Relaxed crystal structures

Cs6SBr (C2/m), relaxed in optB86b-vdW:
{"group": "C2/m", "cell": {"a": 8.686, "b": 16.153, "c": 8.629, "beta": 108.58}, "sites": [["Cs", "4i", 0.2438, 0, 0.767], ["Cs", "8j", 0.2277, 0.1469, 0.239], ["S", "2a", 0, 0, 0], ["Br", "2d", 0, 0.5, 0.5]]}

CsMo3S3 (P63/m), relaxed in optB86b-vdW:
{"group": "P6_3/m", "cell": {"a": 9.235, "c": 4.425}, "sites": [["Cs", "2d", "2/3", "1/3", 0.25], ["Mo", "6h", 0.1768, 0.0248, 0.25], ["S", "6h", 0.2843, 0.3333, 0.25]]}

CsCu4S3 (P4/mmm), relaxed in optB86b-vdW:
{"group": "P4/mmm", "cell": {"a": 3.935, "c": 9.628}, "sites": [["Cs", "1a", 0, 0, 0], ["S", "1b", 0, 0, 0.5], ["S", "2h", 0.5, 0.5, 0.2243], ["Cu", "4i", 0, 0.5, 0.349]]}

CsNa7Br2 (P4/mmm), relaxed in optB86b-vdW:
{"group": "P4/mmm", "cell": {"a": 4.002, "c": 21.684}, "sites": [["Cs", "1a", 0, 0, 0], ["Br", "2h", 0.5, 0.5, 0.1058], ["Na", "2g", 0, 0, 0.1812], ["Na", "2h", 0.5, 0.5, 0.2953], ["Na", "2g", 0, 0, 0.3956], ["Na", "1d", 0.5, 0.5, 0.5]]}

CsNa8Br (P4mm), relaxed in optB86b-vdW:
{"group": "P4mm", "cell": {"a": 4.135, "c": 22.278}, "sites": [["Cs", "1a", 0, 0, 0], ["Br", "1b", 0.5, 0.5, 0.0974], ["Na", "1a", 0, 0, 0.1738], ["Na", "1b", 0.5, 0.5, 0.276], ["Na", "1a", 0, 0, 0.3662], ["Na", "1b", 0.5, 0.5, 0.4631], ["Na", "1a", 0, 0, 0.5599], ["Na", "1b", 0.5, 0.5, 0.656], ["Na", "1a", 0, 0, 0.7516], ["Na", "1b", 0.5, 0.5, 0.8458]]}

CsNa8Br (Amm2), relaxed in optB86b-vdW:
{"group": "Amm2", "cell": {"a": 4.16, "b": 4.66, "c": 41.31}, "sites": [["Cs", "2a", 0, 0, 0], ["Br", "2b", 0.5, 0, 0.5416], ["Na", "2a", 0, 0, 0.5938], ["Na", "2b", 0.5, 0, 0.144], ["Na", "2a", 0, 0, 0.6885], ["Na", "2b", 0.5, 0, 0.236], ["Na", "2a", 0, 0, 0.7821], ["Na", "2b", 0.5, 0, 0.328], ["Na", "2a", 0, 0, 0.8756], ["Na", "2b", 0.5, 0, 0.4191]]}

CsK8Br (R3m), relaxed in optB86b-vdW:
{"group": "R3m", "cell": {"a": 4.712, "c": 103.63}, "sites": [["Cs", "3a", 0, 0, 0], ["Br", "3a", 0, 0, 0.6892], ["K", "3a", 0, 0, 0.3742], ["K", "3a", 0, 0, 0.0775], ["K", "3a", 0, 0, 0.7802], ["K", "3a", 0, 0, 0.4827], ["K", "3a", 0, 0, 0.1855], ["K", "3a", 0, 0, 0.8883], ["K", "3a", 0, 0, 0.5907], ["K", "3a", 0, 0, 0.2933]]}

CsNa8Br (R3m), relaxed in optB86b-vdW:
{"group": "R3m", "cell": {"a": 4.043, "c": 86.008}, "sites": [["Cs", "3a", 0, 0, 0], ["Br", "3a", 0, 0, 0.6964], ["Na", "3a", 0, 0, 0.384], ["Na", "3a", 0, 0, 0.0857], ["Na", "3a", 0, 0, 0.7868], ["Na", "3a", 0, 0, 0.4871], ["Na", "3a", 0, 0, 0.1877], ["Na", "3a", 0, 0, 0.8882], ["Na", "3a", 0, 0, 0.5884], ["Na", "3a", 0, 0, 0.2893]]}

CsK7Br2 (R-3m), relaxed in r2SCAN:
{"group": "R-3m", "cell": {"a": 4.805, "c": 95.6}, "sites": [["Cs", "3a", 0, 0, 0], ["Br", "6c", 0, 0, 0.6908], ["K", "6c", 0, 0, 0.3771], ["K", "6c", 0, 0, 0.0857], ["K", "6c", 0, 0, 0.793], ["K", "3b", 0, 0, 0.5]]}

CsK8Br (R-3m), relaxed in r2SCAN:
{"group": "R-3m", "cell": {"a": 4.843, "c": 212.16}, "sites": [["K", "3a", 0, 0, 0], ["Br", "6c", 0, 0, 0.3419], ["Cs", "6c", 0, 0, 0.686], ["K", "6c", 0, 0, 0.0398], ["K", "6c", 0, 0, 0.3912], ["K", "6c", 0, 0, 0.7424], ["K", "6c", 0, 0, 0.0939], ["K", "6c", 0, 0, 0.4454], ["K", "6c", 0, 0, 0.7969], ["K", "6c", 0, 0, 0.1484], ["K", "3b", 0, 0, 0.5]]}

CsK8Br (P3m1), relaxed in optB86b-vdW:
{"group": "P3m1", "cell": {"a": 4.713, "c": 34.507}, "sites": [["Cs", "1a", 0, 0, 0], ["Br", "1b", "1/3", "2/3", 0.0679], ["K", "1c", "2/3", "1/3", 0.123], ["K", "1b", "1/3", "2/3", 0.2327], ["K", "1c", "2/3", "1/3", 0.3408], ["K", "1b", "1/3", "2/3", 0.4489], ["K", "1c", "2/3", "1/3", 0.5566], ["K", "1b", "1/3", "2/3", 0.6643], ["K", "1c", "2/3", "1/3", 0.7722], ["K", "1b", "1/3", "2/3", 0.8797]]}

Mo3S3Br (R-3), relaxed in optB86b-vdW:
{"group": "R-3", "cell": {"a": 9.512, "c": 10.398}, "sites": [["Mo", "18f", 0.0163, 0.1726, 0.3921], ["S", "18f", 0.3115, 0.277, 0.4102], ["Br", "6c", 0, 0, 0.188]]}

CsK8Br (P4/nmm), relaxed in optB86b-vdW:
{"group": "P4/nmm", "origin": 2, "cell": {"a": 5.083, "c": 51.031}, "sites": [["Br", "2c", 0.25, 0.25, 0.0346], ["Cs", "2c", 0.25, 0.25, 0.9639], ["K", "2c", 0.25, 0.25, 0.1002], ["K", "2c", 0.25, 0.25, 0.8464], ["K", "2c", 0.25, 0.25, 0.207], ["K", "2c", 0.25, 0.25, 0.7397], ["K", "2c", 0.25, 0.25, 0.3142], ["K", "2c", 0.25, 0.25, 0.6325], ["K", "2c", 0.25, 0.25, 0.4204], ["K", "2c", 0.25, 0.25, 0.5266]]}

CsK8Br (I4/mmm), relaxed in optB86b-vdW:
{"group": "I4/mmm", "cell": {"a": 5.157, "c": 49.684}, "sites": [["Br", "2a", 0, 0, 0], ["Cs", "2b", 0, 0, 0.5], ["K", "4e", 0, 0, 0.0667], ["K", "4e", 0, 0, 0.3806], ["K", "4e", 0, 0, 0.1718], ["K", "4e", 0, 0, 0.2761]]}
